Relaxed structures: Ti5In2N3

In Ti5In2N3, every Ti atom was replaced by Zr or Hf. Each began in the structure of Ti5In2N3, and the atoms and the lattice relaxed within its symmetry.

Ti5In2N3 (R-3m), relaxed in PBEsol (VASP):
{"group": "R-3m", "cell": {"a": 3.044, "c": 48.855}, "sites": [["In", "6c", 0, 0, 0.0953], ["N", "3b", 0, 0, 0.5], ["N", "6c", 0, 0, 0.3586], ["Ti", "3a", 0, 0, 0], ["Ti", "6c", 0, 0, 0.1893], ["Ti", "6c", 0, 0, 0.2867]]}

Zr5In2N3 (R-3m), relaxed in PBEsol (VASP):
{"group": "R-3m", "cell": {"a": 3.246, "c": 52.503}, "sites": [["In", "6c", 0, 0, 0.0958], ["N", "3b", 0, 0, 0.5], ["N", "6c", 0, 0, 0.3584], ["Zr", "3a", 0, 0, 0], ["Zr", "6c", 0, 0, 0.1904], ["Zr", "6c", 0, 0, 0.2843]]}

Hf5In2N3 (R-3m), relaxed in r2SCAN (VASP):
{"group": "R-3m", "cell": {"a": 3.203, "c": 52.584}, "sites": [["Hf", "3a", 0, 0, 0], ["Hf", "6c", 0, 0, 0.1905], ["Hf", "6c", 0, 0, 0.2839], ["In", "6c", 0, 0, 0.0959], ["N", "3b", 0, 0, 0.5], ["N", "6c", 0, 0, 0.3575]]}

Hf5In2N3 (R-3m), relaxed in PBEsol (VASP):
{"group": "R-3m", "cell": {"a": 3.188, "c": 52.15}, "sites": [["Hf", "3a", 0, 0, 0], ["Hf", "6c", 0, 0, 0.1905], ["Hf", "6c", 0, 0, 0.2841], ["In", "6c", 0, 0, 0.0959], ["N", "3b", 0, 0, 0.5], ["N", "6c", 0, 0, 0.358]]}

Zr5In2N3 (R-3m), held on the lattice of Ti5In2N3, relaxed in r2SCAN (VASP):
{"group": "R-3m", "cell": {"a": 3.064, "c": 49.358}, "sites": [["In", "6c", 0, 0, 0.0964], ["N", "3b", 0, 0, 0.5], ["N", "6c", 0, 0, 0.3589], ["Zr", "3a", 0, 0, 0], ["Zr", "6c", 0, 0, 0.1914], ["Zr", "6c", 0, 0, 0.2821]]}

Zr5In2N3 (R-3m), held on the lattice of Ti5In2N3, relaxed in PBEsol (VASP):
{"group": "R-3m", "cell": {"a": 3.044, "c": 48.855}, "sites": [["In", "6c", 0, 0, 0.0964], ["N", "3b", 0, 0, 0.5], ["N", "6c", 0, 0, 0.3593], ["Zr", "3a", 0, 0, 0], ["Zr", "6c", 0, 0, 0.1914], ["Zr", "6c", 0, 0, 0.2822]]}
